Relaxed surfaces of FeCo6 (I4/mmm)

Miller indices refer to the conventional cell with roughly a = 2.8 Å, c = 19.7 Å. A slab's termination, or an adsorbate's site, needn't be the most stable one. Unless it was free, the lattice is the bulk crystal's, which may come from another functional.

A (110) slab (36 Co and 6 Fe atoms, net moment 86.4 μB), relaxed in r2SCAN with the first 14 atoms held:
42
Lattice="3.9711 0 0 -1.9856 9.8511 0 0 0 24.0678" pbc="T T F"
Fe 0 0 11.041
Co 1.986 1.419 11.041
Co 0 2.846 11.041
Co 1.986 4.225 11.041
Co 0 5.626 11.041
Co 1.986 7.005 11.041
Co 0 8.432 11.041
Fe 1.986 0 13.027
Co 0 1.419 13.027
Co 1.986 2.846 13.027
Co 0 4.225 13.027
Co 1.986 5.626 13.027
Co 0 7.005 13.027
Co 1.986 8.432 13.027
Fe 0 0 7.044
Co 1.986 1.442 7.129
Co 0 2.838 7.127
Co 1.986 4.206 7.121
Co 0 5.645 7.121
Co 1.986 7.013 7.127
Co 0 8.409 7.129
Fe 1.986 0 9.028
Co 0 1.404 9.045
Co 1.986 2.838 9.044
Co 0 7.013 9.044
Co 1.986 8.447 9.045
Co 0 4.227 9.051
Co 1.986 5.624 9.051
Fe 0 0 15.039
Co 1.986 1.404 15.023
Co 0 2.838 15.024
Co 1.986 4.227 15.017
Co 0 5.624 15.017
Co 1.986 7.013 15.024
Co 0 8.447 15.023
Co 0 1.442 16.939
Co 1.986 2.838 16.941
Co 0 4.206 16.947
Co 1.986 5.645 16.947
Co 0 7.013 16.941
Co 1.986 8.409 16.939
Fe 1.986 0 17.024
